Relaxed structures from a DFT study of the (40-41) twin boundary in WC-type TaN

They can include metastable forms and reference structures, such as a clean host or a free molecule. Learned potentials proposed many of the starting structures, and made any amorphous part.

One form of the boundary (38 N and 38 Ta atoms), relaxed in r2SCAN:
76
Lattice="2.9365 0 0 -1.4683 11.8159 0 0 0 24.7219" pbc="T T T"
N 2.202 3.049 0.08
N 2.202 0.233 0.623
Ta 0.734 4.637 0.605
Ta 0.734 1.828 1.201
N 0.734 9.169 1.201
Ta -0.734 10.781 1.69
N 0.734 6.407 1.908
Ta -0.734 7.975 2.396
N 0.734 3.6 2.618
N 0.734 0.814 3.099
Ta 2.202 5.187 3.113
N -0.734 9.793 3.543
Ta 2.202 2.381 3.758
Ta 0.734 11.289 4.062
N -0.734 6.888 4.34
N 2.202 4.2 5.343
Ta -0.734 8.749 5.35
N 2.202 1.277 5.615
Ta 0.734 5.935 5.628
Ta 0.734 2.749 6.433
Ta -0.734 11.6 6.367
N -0.734 6.917 6.877
N -0.734 9.745 7.435
Ta 0.734 8.11 7.945
N 0.734 0.918 8.121
N 0.734 3.705 8.6
Ta 0.734 11.03 8.655
Ta 2.202 2.154 9.111
N 0.734 6.529 9.42
Ta 2.202 4.949 9.71
N 0.734 9.276 9.94
N 2.202 0.34 10.525
Ta -0.734 7.715 10.479
N 2.202 3.197 11.073
Ta -0.734 10.536 11.073
Ta 0.734 1.581 11.605
N -0.734 5.96 11.784
Ta 0.734 4.394 12.246
N -0.734 8.767 12.441
Ta 0.734 7.178 12.966
N -0.734 11.583 12.984
N 0.734 2.647 13.562
Ta 0.734 9.988 13.562
Ta 2.202 1.035 14.051
N 0.734 5.409 14.269
Ta 2.202 3.841 14.757
N 0.734 8.216 14.979
Ta -0.734 6.629 15.474
N 0.734 11.002 15.46
N 2.202 2.023 15.904
Ta -0.734 9.435 16.119
Ta 0.734 0.527 16.423
N 2.202 4.928 16.701
Ta 2.202 3.067 17.711
N -0.734 7.616 17.704
Ta 0.734 5.881 17.989
N -0.734 10.539 17.976
Ta 2.202 0.216 18.728
Ta 0.734 9.067 18.794
N 2.202 4.899 19.238
N 2.202 2.071 19.796
Ta 0.734 3.706 20.305
N 0.734 10.898 20.482
Ta 0.734 0.786 21.016
N 0.734 8.111 20.961
Ta -0.734 9.662 21.471
N 0.734 5.287 21.781
Ta -0.734 6.866 22.071
N 0.734 2.54 22.301
Ta 2.202 4.101 22.84
N -0.734 11.476 22.886
Ta 2.202 1.28 23.434
N -0.734 8.619 23.434
Ta 0.734 10.235 23.966
N 2.202 5.856 24.145
Ta 0.734 7.422 24.607

One form of the boundary (40 N and 40 Ta atoms), relaxed in r2SCAN:
80
Lattice="2.9365 0 0 -1.4683 11.8159 0 0 0 25.8624" pbc="T T T"
N 0 2.693 0.316
Ta 1.468 7.112 0.269
Ta 1.468 4.287 0.825
N 1.468 11.738 0.95
Ta 1.468 1.503 1.51
N 1.468 8.891 1.614
Ta 0 10.491 2.079
N 1.468 6.091 2.219
N 1.468 3.276 2.742
Ta 0 7.685 2.793
Ta 0 4.791 3.294
N 1.468 0.398 3.374
N 0 9.462 4.126
Ta 1.468 11.092 4.446
Ta 1.468 2.133 4.596
N 0 6.734 4.74
N 0 3.774 5.189
Ta 1.468 8.312 5.376
Ta 1.468 5.402 5.701
N 1.468 1.753 6.664
Ta 0 0.149 6.965
N 1.468 4.461 7.474
N 1.468 7.302 7.469
Ta 0 2.955 7.652
Ta 0 5.76 8.246
N 1.468 10.283 8.332
Ta 0 8.638 8.555
N 0 1.218 8.989
Ta 0 11.418 9.444
N 0 3.996 9.641
Ta 1.468 2.422 10.124
N 0 6.889 10.103
Ta 1.468 5.254 10.718
N 0 9.654 10.744
Ta 1.468 8.089 11.211
N 1.468 0.645 11.432
Ta 1.468 10.869 11.927
N 1.468 3.476 12.078
Ta 0 1.876 12.569
N 1.468 6.306 12.642
Ta 0 4.704 13.2
N 1.468 9.123 13.247
Ta 0 7.529 13.756
N 0 0.078 13.881
Ta 0 10.313 14.441
N 0 2.925 14.545
Ta 1.468 1.324 15.01
N 0 5.725 15.15
Ta 1.468 4.131 15.725
N 0 8.54 15.673
Ta 1.468 7.025 16.226
N 0 11.418 16.305
N 1.468 2.354 17.057
Ta 0 0.724 17.377
Ta 0 9.683 17.527
N 1.468 5.082 17.671
N 1.468 8.042 18.12
Ta 0 3.503 18.307
Ta 0 6.414 18.632
N 0 10.063 19.596
Ta 1.468 11.667 19.896
N 0 4.513 20.4
N 0 7.355 20.405
Ta 1.468 8.861 20.583
Ta 1.468 6.056 21.177
N 0 1.533 21.264
Ta 1.468 3.178 21.486
N 1.468 10.598 21.921
Ta 1.468 0.398 22.376
N 1.468 7.82 22.572
N 1.468 4.927 23.034
Ta 0 9.394 23.056
Ta 0 6.562 23.649
N 1.468 2.162 23.675
Ta 0 3.727 24.142
N 0 11.171 24.363
Ta 0 0.947 24.859
N 0 8.34 25.01
Ta 1.468 9.939 25.5
N 0 5.51 25.573

One form of the boundary (40 N and 40 Ta atoms), relaxed in r2SCAN:
80
Lattice="2.9365 0 0 -1.4683 11.8159 0 0 0 26.1324" pbc="T T T"
Ta 1.468 0.688 0.061
N 1.468 8.096 0.109
N 1.468 5.265 0.679
Ta 0 9.689 0.654
Ta 0 6.86 1.215
N 1.468 2.43 1.362
Ta 0 4.03 1.824
N 0 11.479 2.016
Ta 0 1.244 2.584
N 0 8.635 2.592
N 0 5.84 3.124
Ta 1.468 10.239 3.16
Ta 1.468 7.425 3.713
N 0 3.034 3.781
Ta 1.468 4.562 4.25
N 0 0.133 4.501
N 1.468 9.233 5.088
N 1.468 6.353 5.486
Ta 0 10.766 5.599
Ta 0 1.937 5.663
N 1.468 3.668 6.235
Ta 0 5.313 6.577
Ta 1.468 7.974 6.822
N 0 1.808 7.762
Ta 1.468 0.234 8.119
N 0 4.677 8.497
Ta 1.468 3.127 8.702
N 0 7.745 8.756
Ta 1.468 6.027 9.293
N 0 10.513 9.578
Ta 1.468 8.934 9.897
N 1.468 1.449 10.124
Ta 1.468 11.68 10.648
N 1.468 4.241 10.698
Ta 0 2.672 11.231
N 1.468 7.12 11.24
Ta 0 5.503 11.791
N 1.468 9.915 11.945
Ta 0 8.33 12.401
N 0 0.906 12.604
Ta 0 11.127 13.128
N 0 3.72 13.175
Ta 1.468 2.127 13.72
N 0 6.551 13.745
Ta 1.468 4.956 14.281
N 0 9.386 14.428
Ta 1.468 7.786 14.891
N 1.468 0.336 15.082
N 1.468 3.181 15.658
Ta 1.468 10.572 15.65
Ta 0 1.577 16.226
N 1.468 5.976 16.191
Ta 0 4.39 16.779
N 1.468 8.782 16.847
Ta 0 7.254 17.316
N 1.468 11.683 17.567
N 0 2.583 18.154
N 0 5.463 18.552
Ta 1.468 1.05 18.665
Ta 1.468 9.879 18.729
N 0 8.148 19.301
Ta 1.468 6.503 19.643
Ta 0 3.842 19.888
N 1.468 10.008 20.828
Ta 0 11.582 21.185
N 1.468 7.139 21.563
N 1.468 4.071 21.823
Ta 0 8.689 21.768
Ta 0 5.789 22.359
N 1.468 1.303 22.644
Ta 0 2.882 22.963
N 0 10.367 23.19
Ta 0 0.136 23.714
N 0 7.575 23.765
N 0 4.696 24.306
Ta 1.468 9.144 24.297
Ta 1.468 6.313 24.857
N 0 1.901 25.011
Ta 1.468 3.486 25.467
N 1.468 10.91 25.67

One form of the boundary (82 N and 82 Ta atoms), relaxed in r2SCAN:
164
Lattice="5.873 0 0 1.4683 11.8159 0 0 0 26.385" pbc="T T T"
Ta 1.48 7.022 0.248
Ta 4.417 7.02 0.247
N 2.956 2.606 0.381
N 5.884 2.604 0.379
Ta 1.481 4.199 0.873
Ta 4.423 4.198 0.87
N 1.484 11.656 0.989
N 4.417 11.656 0.991
Ta 1.479 1.425 1.591
Ta 4.421 1.428 1.576
N 1.48 8.812 1.589
N 4.413 8.811 1.589
Ta 2.951 10.419 2.112
Ta 5.882 10.416 2.101
N 1.483 5.977 2.209
N 4.417 5.976 2.21
Ta 2.943 7.57 2.715
Ta 5.893 7.572 2.716
N 1.481 3.192 2.826
N 4.42 3.192 2.826
Ta 2.949 4.706 3.349
Ta 5.888 4.711 3.348
N 4.414 0.332 3.44
N 1.49 0.322 3.472
N 5.869 9.388 4.035
N 2.956 9.38 4.054
Ta 1.46 11.054 4.511
Ta 4.42 11.038 4.556
Ta 1.48 2.103 4.731
Ta 4.403 2.081 4.737
N 5.908 6.54 4.698
N 2.954 6.575 4.693
Ta 4.455 8.135 5.117
Ta 1.475 8.162 5.193
N 2.946 3.737 5.288
N 5.889 3.753 5.275
Ta 1.483 5.346 5.798
Ta 4.415 5.322 5.774
N 1.383 9.953 6.301
Ta 3.341 9.812 6.755
N 1.452 1.848 6.865
N 4.446 1.882 6.856
Ta 5.852 0.221 7.185
Ta 2.968 0.386 7.184
N 1.431 7.263 7.486
N 4.385 7.503 7.649
N 1.456 4.563 7.667
N 4.422 4.583 7.663
Ta 6.118 8.997 7.761
Ta 2.941 3.083 7.897
Ta 5.877 3.069 7.898
Ta 2.931 5.889 8.418
Ta 5.862 5.935 8.455
N 4.411 10.314 8.555
N 1.493 10.415 8.723
Ta 2.879 8.684 9.108
N 2.94 1.303 9.237
N 5.872 1.298 9.226
Ta 2.952 11.516 9.723
Ta 5.873 11.465 9.742
N 2.933 4.09 9.862
N 5.867 4.091 9.872
Ta 1.466 2.514 10.372
Ta 4.4 2.507 10.37
N 2.923 6.946 10.4
N 5.852 6.866 10.474
Ta 1.448 5.341 10.959
Ta 4.4 5.34 10.964
N 2.927 9.727 11.064
N 5.858 9.79 11.177
Ta 1.42 8.165 11.529
Ta 4.417 8.163 11.549
N 1.461 0.73 11.706
N 4.398 0.725 11.708
Ta 1.45 10.956 12.244
Ta 4.4 10.956 12.245
N 1.459 3.561 12.32
N 4.395 3.559 12.319
Ta 2.928 1.962 12.834
Ta 5.864 1.961 12.833
N 1.458 6.393 12.917
N 4.386 6.396 12.919
Ta 2.924 4.796 13.439
Ta 5.862 4.794 13.441
N 1.457 9.212 13.571
N 4.385 9.21 13.573
Ta 2.919 7.617 14.062
Ta 5.86 7.617 14.065
N 2.924 0.16 14.183
N 5.858 0.16 14.181
N 2.928 3.005 14.782
N 5.861 3.004 14.781
Ta 2.92 10.388 14.768
Ta 5.862 10.391 14.783
Ta 1.459 1.4 15.293
Ta 4.39 1.397 15.305
N 2.924 5.84 15.402
N 5.858 5.838 15.402
Ta 1.448 4.244 15.909
Ta 4.398 4.246 15.908
N 2.921 8.623 16.019
N 5.861 8.624 16.018
Ta 1.453 7.104 16.54
Ta 4.392 7.11 16.541
N 2.927 11.484 16.632
N 5.851 11.493 16.664
N 1.472 2.428 17.227
N 4.386 2.436 17.246
Ta 2.921 0.778 17.749
Ta 5.881 0.761 17.703
N 4.388 5.241 17.886
N 1.433 5.276 17.891
Ta 2.939 9.735 17.929
Ta 5.861 9.713 17.923
Ta 2.887 3.681 18.309
Ta 5.866 3.654 18.386
N 1.452 8.063 18.468
N 4.395 8.079 18.48
Ta 2.926 6.494 18.967
Ta 5.859 6.47 18.991
N 5.958 1.863 19.493
Ta 4.001 2.004 19.948
N 2.895 9.934 20.049
N 5.89 9.968 20.058
Ta 4.373 11.43 20.376
Ta 1.489 11.595 20.377
N 5.91 4.553 20.678
N 2.956 4.313 20.841
N 2.919 7.233 20.856
N 5.885 7.253 20.859
Ta 1.223 2.819 20.953
Ta 1.464 8.747 21.09
Ta 4.401 8.733 21.09
Ta 1.479 5.881 21.648
Ta 4.411 5.927 21.611
N 2.93 1.502 21.747
N 5.848 1.401 21.915
Ta 4.462 3.132 22.301
N 1.469 10.518 22.418
N 4.401 10.513 22.43
Ta 4.389 0.3 22.916
Ta 1.468 0.351 22.934
N 1.474 7.725 23.064
N 4.408 7.725 23.054
N 4.418 4.87 23.593
Ta 2.941 9.309 23.563
Ta 5.875 9.302 23.564
N 1.489 4.95 23.666
Ta 2.941 6.476 24.156
Ta 5.893 6.474 24.152
N 4.414 2.089 24.256
N 1.483 2.026 24.369
Ta 2.925 3.653 24.742
Ta 5.921 3.65 24.721
N 2.943 11.091 24.901
N 5.88 11.086 24.898
Ta 2.941 0.86 25.438
Ta 5.891 0.86 25.437
N 2.947 8.257 25.512
N 5.883 8.255 25.513
Ta 1.477 9.855 26.026
Ta 4.414 9.854 26.027
N 2.956 5.42 26.111
N 5.883 5.422 26.11

The cleaved cell (38 N and 38 Ta atoms, net moment 2 μB), relaxed in r2SCAN:
76
Lattice="2.9365 0 0 -1.4683 11.8159 0 0 0 37.7219" pbc="T T F"
N 0.738 0.811 6.808
Ta 0.738 11.162 7.201
N 0.738 3.68 7.379
Ta 2.206 2.154 7.668
N 0.738 6.516 8.021
Ta 2.206 4.954 8.292
N 0.738 9.399 8.487
Ta -0.731 7.75 8.904
N 2.206 0.332 9.09
Ta -0.731 10.55 9.625
N 2.206 3.183 9.673
Ta 0.738 1.587 10.175
N -0.731 6.003 10.323
Ta 0.738 4.407 10.822
N -0.731 8.774 10.959
Ta 0.738 7.202 11.471
N -0.731 11.593 11.553
N 0.738 2.655 12.136
Ta 0.738 9.993 12.113
Ta 2.206 1.038 12.614
N 0.738 5.432 12.82
Ta 2.206 3.853 13.316
N 0.738 8.223 13.527
Ta -0.731 6.641 14.011
N 0.738 11.008 14.02
N 2.206 2.033 14.466
Ta -0.731 9.442 14.673
Ta 0.738 0.534 14.984
N 2.206 4.94 15.254
Ta 2.206 3.081 16.269
N -0.731 7.625 16.272
Ta 0.738 5.899 16.548
N -0.731 10.544 16.537
Ta 2.206 0.221 17.288
Ta 0.738 9.076 17.356
N 2.206 4.904 17.785
N 2.206 2.08 18.353
Ta 0.738 3.713 18.862
N 0.738 10.909 19.046
N 0.738 8.127 19.532
Ta 0.738 0.796 19.576
Ta -0.731 9.676 20.04
N 0.738 5.305 20.333
Ta -0.731 6.882 20.637
N 0.738 2.552 20.852
Ta 2.206 4.115 21.391
N -0.731 11.486 21.451
Ta 2.206 1.291 21.989
N -0.731 8.638 22.009
Ta 0.738 10.252 22.544
N -0.731 5.88 22.696
Ta 0.738 7.443 23.177
N 2.206 3.057 23.341
N 2.206 0.236 23.913
Ta 0.738 4.649 23.868
Ta 0.738 1.829 24.462
N 0.738 9.197 24.515
Ta -0.731 10.817 25.012
N 0.738 6.428 25.185
Ta -0.731 7.995 25.689
N 0.738 3.592 25.838
N 0.738 0.784 26.397
Ta 2.206 5.177 26.372
N -0.731 9.885 26.854
Ta 2.206 2.352 26.965
Ta 0.738 11.332 27.508
N -0.731 6.852 27.638
N 2.206 4.157 28.404
Ta -0.731 8.751 28.505
N 2.206 1.257 28.917
Ta 0.738 5.846 28.887
Ta 0.738 2.806 29.418
Ta -0.731 11.49 29.972
N -0.731 6.748 30.267
N -0.731 9.533 30.567
Ta 0.738 8.071 30.914
